Relaxed point defects in MgS (Fm-3m)

Each is one defect in a periodic cell, named by the atoms that it adds and removes. Nearby atoms may have rearranged, and its site needn't be the most stable one. Unless it was free, the lattice is the bulk crystal's, which may come from another functional.

Mg in place of one S atom (Mg28S26, charge +3, atomic moments summing to 0.3 μB), loosely relaxed in r2SCAN+rVV10:
54
Lattice="-7.7848 0 7.7848 0 7.7848 7.7848 -7.7848 7.7848 0" pbc="T T T"
S -2.737 2.586 2.575
S -5.195 5.035 2.586
S -7.634 7.919 2.642
Mg -0.457 2.808 2.792
Mg -4.98 7.306 2.814
S -5.205 2.588 5.038
Mg -2.589 2.601 5.19
Mg -10.354 5.22 5.212
S -7.756 5.202 5.203
Mg -5.182 5.198 5.197
S -2.593 5.196 5.188
S -10.372 7.81 5.195
S -5.149 7.825 5.2
S -7.753 10.415 5.194
Mg -7.771 7.801 5.254
Mg -5.171 10.404 5.352
Mg -4.991 2.815 7.316
S -10.365 5.203 7.81
S -5.15 5.21 7.817
Mg -7.766 5.259 7.803
Mg -10.316 7.8 7.797
S -7.762 7.813 7.808
Mg -5.163 7.804 7.798
S -2.551 7.834 7.826
Mg -0.021 7.759 7.756
S -10.376 10.415 7.812
Mg -7.773 10.407 7.794
S -5.2 10.374 7.8
Mg -2.637 10.405 7.784
Mg -5.168 12.948 7.787
Mg -10.326 13.031 7.791
S -7.746 13.01 7.822
S -7.615 2.647 7.949
S -12.925 7.912 7.921
Mg -13.783 9.538 9.556
Mg -5.253 10.313 10.312
Mg -10.369 5.195 10.382
S -7.75 5.207 10.418
Mg -5.169 5.358 10.399
S -10.376 7.825 10.417
Mg -7.77 7.802 10.405
S -5.2 7.806 10.367
Mg -2.627 7.789 10.398
Mg -10.219 10.402 10.396
S -7.769 10.373 10.366
Mg -7.78 12.946 10.398
S -10.384 12.969 10.392
Mg -5.171 7.789 12.944
Mg -7.782 10.402 12.932
Mg -10.327 7.801 13.026
S -7.746 7.83 13.012
S -10.381 10.403 12.97
Mg -15.559 13.028 13.025
S -12.959 12.97 12.967

Mg in place of one S atom (Mg28S26, charge -1, atomic moments summing to 0.3 μB), loosely relaxed in r2SCAN+rVV10:
54
Lattice="-7.7848 0 7.7848 0 7.7848 7.7848 -7.7848 7.7848 0" pbc="T T T"
Mg -2.603 2.597 0.009
Mg -5.186 2.598 2.592
S -2.595 2.598 2.595
S -5.185 5.158 2.595
S -7.806 7.746 2.576
Mg -5.183 7.667 2.604
Mg -10.354 7.77 2.607
S -7.721 10.382 5.123
Mg -7.774 2.596 5.18
S -5.188 2.596 5.185
Mg -10.373 5.189 5.195
S -7.775 5.208 5.181
Mg -5.176 5.209 5.212
S -2.576 5.17 5.206
S -5.167 7.738 5.217
Mg -12.96 7.767 5.216
S -10.362 7.811 5.205
Mg -7.749 7.8 5.158
Mg -10.339 10.382 5.23
S -7.896 2.6 7.671
Mg -5.37 2.611 7.691
Mg -7.824 10.383 7.743
Mg -7.787 0.007 7.78
S -10.388 5.208 7.792
Mg -7.79 5.191 7.778
S -5.211 5.243 7.755
S -12.992 7.745 7.763
Mg -10.413 7.802 7.82
S -7.799 7.81 7.768
Mg -5.199 7.771 7.761
S -2.599 7.77 7.794
S -5.189 10.383 7.785
Mg -10.414 12.964 7.816
S -7.8 12.954 7.769
S -10.444 10.384 7.852
Mg -7.867 2.605 10.2
Mg -10.353 5.209 10.391
S -7.809 5.239 10.358
Mg -5.195 5.311 10.371
S -10.351 7.739 10.402
Mg -7.806 7.769 10.368
S -5.189 7.822 10.379
Mg -12.964 10.381 10.369
S -7.777 10.382 10.378
S -10.354 13.019 10.398
Mg -7.805 12.996 10.367
Mg -10.283 10.376 10.562
Mg -15.534 12.963 12.94
Mg -10.371 7.789 12.982
S -7.772 7.771 12.967
S -12.953 13.019 12.995
Mg -12.795 10.37 13.054
S -10.265 10.382 13.088
Mg -12.987 12.998 15.543

Mg in place of one S atom (Mg28S26, charge -3, atomic moments summing to 0.3 μB), relaxed in r2SCAN+rVV10:
54
Lattice="-7.7848 0 7.7848 0 7.7848 7.7848 -7.7848 7.7848 0" pbc="T T T"
Mg -5.187 2.597 2.592
S -2.6 2.597 2.605
Mg -7.798 5.214 2.594
S -5.188 5.179 2.595
S -7.864 7.715 2.591
Mg -5.198 7.793 2.603
Mg -7.785 2.596 5.195
S -5.179 2.597 5.175
S -7.792 5.198 5.2
Mg -5.188 5.218 5.205
S -2.592 5.199 5.191
S -10.377 7.786 5.194
Mg -7.751 7.806 5.16
Mg -10.342 10.384 5.217
S -7.807 10.38 5.228
S -5.185 7.72 5.268
S -7.879 2.597 7.692
S -5.19 5.261 7.705
S -12.978 7.718 7.71
S -10.351 10.384 7.744
Mg -10.376 2.598 7.78
Mg -5.265 2.608 7.781
Mg -12.971 5.216 7.764
S -10.366 5.198 7.776
Mg -7.751 5.161 7.815
Mg -15.538 7.816 7.813
Mg -10.414 7.811 7.821
S -7.786 7.782 7.781
Mg -5.188 7.764 7.769
S -2.583 7.781 7.774
Mg -7.817 10.382 7.755
S -5.196 10.384 7.795
Mg -10.41 12.957 7.815
S -7.783 12.98 7.781
Mg -7.772 2.592 10.297
Mg -10.36 5.221 10.379
S -7.857 5.256 10.376
S -10.304 7.724 10.384
Mg -7.802 7.759 10.379
S -5.189 7.801 10.378
Mg -12.967 10.379 10.369
S -7.773 10.382 10.369
Mg -12.967 12.967 10.377
S -10.298 13.049 10.383
Mg -10.364 15.55 10.38
Mg -10.379 10.39 10.468
Mg -10.409 7.819 12.944
Mg -15.534 12.955 12.941
Mg -10.406 12.95 12.947
S -7.793 7.78 12.982
Mg -12.896 10.374 12.959
S -12.968 13.046 13.047
Mg -12.974 15.547 12.993
S -10.282 10.384 13.069

One S vacancy (Mg64S63, charge +2), relaxed in r2SCAN+rVV10:
127
Lattice="-10.3797 0 10.3797 0 10.3797 10.3797 -10.3797 10.3797 0" pbc="T T T"
S -2.668 2.595 2.593
Mg -0.254 2.595 2.595
S -5.194 5.186 2.594
Mg -2.619 5.202 2.594
S -7.785 7.712 2.595
Mg -5.178 7.761 2.595
Mg -7.785 10.126 2.595
S -10.323 10.437 2.595
S -7.785 10.437 5.133
S -10.324 12.975 5.134
S -5.194 2.595 5.185
Mg -2.618 2.595 5.201
S -7.785 5.186 5.186
Mg -5.192 5.188 5.187
S -2.589 5.183 5.182
Mg -0.006 5.196 5.196
Mg -12.975 7.784 5.195
S -10.373 7.791 5.183
Mg -7.785 7.761 5.201
S -5.197 7.792 5.182
Mg -2.595 7.785 5.195
S -12.968 10.386 5.182
Mg -10.386 10.373 5.196
Mg -5.184 10.374 5.195
Mg -7.785 12.975 5.443
S -7.787 2.595 7.711
Mg -5.179 2.595 7.761
Mg -12.975 5.195 7.785
S -10.373 5.182 7.791
Mg -7.785 5.202 7.76
S -5.198 5.183 7.791
Mg -2.595 5.195 7.785
Mg -15.564 7.784 7.784
S -12.975 7.785 7.785
Mg -10.385 7.784 7.785
S -7.785 7.785 7.785
Mg -5.185 7.785 7.784
S -2.595 7.785 7.785
Mg -0.005 7.785 7.785
S -15.577 10.386 7.791
Mg -12.975 10.374 7.785
S -10.372 10.386 7.778
Mg -7.784 10.368 7.809
S -5.197 10.388 7.778
Mg -2.595 10.375 7.785
S -12.975 12.975 7.785
Mg -10.391 12.975 7.808
Mg -5.178 12.975 7.809
S -10.372 15.563 7.778
Mg -7.784 15.581 7.808
S -7.783 12.974 7.858
Mg -7.785 2.595 10.126
S -10.321 2.595 10.438
S -7.785 5.133 10.437
S -12.968 5.182 10.386
Mg -10.386 5.195 10.373
Mg -5.184 5.196 10.373
S -15.577 7.791 10.387
Mg -12.974 7.784 10.374
S -10.373 7.778 10.387
Mg -7.785 7.809 10.368
S -5.197 7.779 10.387
Mg -2.595 7.785 10.374
S -18.164 10.436 10.436
Mg -15.563 10.373 10.373
S -12.981 10.386 10.387
Mg -10.378 10.381 10.382
S -7.785 10.384 10.384
Mg -5.192 10.382 10.382
S -2.588 10.388 10.386
Mg -0.006 10.374 10.374
S -15.625 12.975 10.435
Mg -12.951 12.975 10.368
S -10.376 12.974 10.384
Mg -7.784 12.975 10.41
S -5.194 12.975 10.384
Mg -2.619 12.975 10.367
S -12.981 15.563 10.387
Mg -10.378 15.568 10.382
S -7.785 15.566 10.384
Mg -5.192 15.567 10.381
Mg -7.785 18.141 10.368
S -10.372 18.171 10.387
S -10.322 5.133 12.974
Mg -7.785 5.444 12.974
S -12.975 7.785 12.974
Mg -10.391 7.809 12.974
Mg -5.178 7.809 12.974
S -7.785 7.858 12.974
S -15.627 10.437 12.974
Mg -12.951 10.368 12.975
S -10.376 10.384 12.974
Mg -7.785 10.41 12.974
S -5.194 10.384 12.974
Mg -2.619 10.368 12.974
Mg -15.316 12.975 12.974
S -12.902 12.974 12.976
Mg -10.35 12.975 12.975
S -7.785 12.975 12.974
Mg -5.22 12.975 12.974
S -15.627 15.513 12.975
Mg -7.785 15.54 12.974
Mg -12.951 15.581 12.975
S -10.376 15.566 12.975
Mg -10.391 18.141 12.975
S -12.975 18.164 12.974
S -15.628 12.975 15.511
Mg -7.785 12.975 15.539
S -18.164 15.513 15.513
S -10.373 7.779 15.562
Mg -7.785 7.809 15.581
S -12.981 10.388 15.562
Mg -10.378 10.382 15.567
S -7.785 10.384 15.565
Mg -5.192 10.381 15.567
Mg -12.95 12.975 15.581
S -10.376 12.975 15.565
Mg -15.564 15.575 15.575
S -12.981 15.562 15.563
Mg -10.378 15.567 15.568
S -15.577 18.158 15.562
Mg -7.785 10.368 18.14
Mg -10.392 12.975 18.14
S -10.373 10.388 18.171
S -12.975 12.975 18.164
S -15.576 15.562 18.158
S -18.165 18.164 18.164

One Mg vacancy (Mg63S64, charge -2), relaxed in r2SCAN+rVV10:
127
Lattice="-10.3797 0 10.3797 0 10.3797 10.3797 -10.3797 10.3797 0" pbc="T T T"
Mg -2.529 2.529 0
Mg -5.19 5.19 0
Mg -7.851 7.851 -0.001
Mg -2.53 0 2.53
Mg -0.001 2.529 2.529
Mg -10.38 7.851 2.529
Mg -7.852 10.38 2.529
S -2.601 2.601 2.601
S -5.19 5.19 2.601
S -7.78 7.78 2.599
S -10.381 10.38 2.682
Mg -5.19 0 5.189
S -5.19 2.6 5.19
Mg -10.38 5.19 5.19
S -7.779 5.19 5.189
Mg -5.19 5.189 5.19
S -2.601 5.19 5.19
Mg 0 5.19 5.189
Mg -12.969 7.791 5.182
S -10.381 7.773 5.192
Mg -7.792 7.791 5.181
S -5.19 7.778 5.19
S -12.989 10.38 5.192
Mg -10.382 10.38 5.162
S -7.774 10.38 5.192
Mg -5.19 10.38 5.189
Mg -12.969 12.969 5.182
S -10.38 12.988 5.192
Mg -7.791 12.968 5.182
Mg -7.849 0 7.85
S -7.78 2.601 7.779
Mg -12.968 5.182 7.791
S -10.379 5.192 7.772
Mg -7.791 5.183 7.791
S -5.19 5.19 7.779
Mg -15.578 7.791 7.791
S -12.978 7.782 7.781
Mg -10.381 7.776 7.776
S -7.783 7.783 7.781
Mg -5.183 7.791 7.791
S -2.601 7.78 7.779
S -15.567 10.38 7.77
Mg -12.983 10.38 7.777
S -10.379 10.379 7.774
Mg -7.775 10.38 7.775
S -5.192 10.379 7.773
Mg -15.578 12.969 7.79
S -12.979 12.978 7.781
Mg -10.381 12.983 7.776
S -7.783 12.977 7.782
Mg -5.183 12.968 7.791
Mg -12.969 15.578 7.791
S -10.38 15.567 7.772
Mg -7.791 15.577 7.791
Mg -10.38 2.529 7.85
Mg 0 7.85 7.85
Mg -2.528 10.38 7.851
Mg -7.85 2.529 10.379
S -10.38 2.682 10.379
S -12.988 5.192 10.38
Mg -10.38 5.163 10.38
S -7.772 5.192 10.38
Mg -5.19 5.19 10.379
S -15.567 7.773 10.379
Mg -12.984 7.775 10.379
S -10.38 7.775 10.38
Mg -7.776 7.776 10.379
S -5.193 7.772 10.381
Mg -2.53 7.85 10.38
S -18.078 10.38 10.379
Mg -15.597 10.38 10.378
S -12.986 10.379 10.38
Mg -10.38 10.38 10.379
S -7.775 10.38 10.379
Mg -5.163 10.38 10.38
S -2.682 10.379 10.38
S -15.567 12.988 10.378
Mg -12.983 12.983 10.379
S -10.38 12.986 10.379
Mg -7.776 12.983 10.38
S -5.192 12.987 10.38
S -12.988 15.567 10.38
Mg -10.38 15.597 10.379
S -7.773 15.567 10.379
S -10.38 18.078 10.38
Mg -12.969 5.183 12.968
S -10.38 5.192 12.987
Mg -7.791 5.182 12.968
Mg -15.578 7.791 12.968
S -12.977 7.783 12.977
Mg -10.38 7.776 12.984
S -7.782 7.782 12.977
Mg -5.182 7.791 12.969
S -15.567 10.38 12.985
Mg -12.984 10.38 12.984
S -10.381 10.38 12.984
Mg -7.777 10.38 12.983
S -5.193 10.38 12.988
S -18.16 12.98 12.98
Mg -15.578 12.968 12.968
S -12.978 12.977 12.977
Mg -10.38 12.984 12.983
S -7.782 12.978 12.977
Mg -5.183 12.969 12.969
S -15.57 15.569 12.98
Mg -12.969 15.577 12.968
S -10.38 15.567 12.987
Mg -7.792 15.578 12.968
S -12.981 18.159 12.98
Mg -12.968 7.791 15.577
S -10.379 7.772 15.567
Mg -7.791 7.791 15.577
S -12.987 10.379 15.567
Mg -10.379 10.38 15.596
S -7.771 10.38 15.567
S -15.57 12.982 15.569
Mg -12.968 12.968 15.577
S -10.379 12.987 15.567
Mg -7.79 12.969 15.577
S -18.159 15.569 15.569
Mg -15.57 15.571 15.569
S -12.981 15.569 15.569
S -15.57 18.16 15.57
S -10.379 10.379 18.077
S -12.981 12.98 18.159
S -15.569 15.569 18.158
S -18.159 18.159 18.158
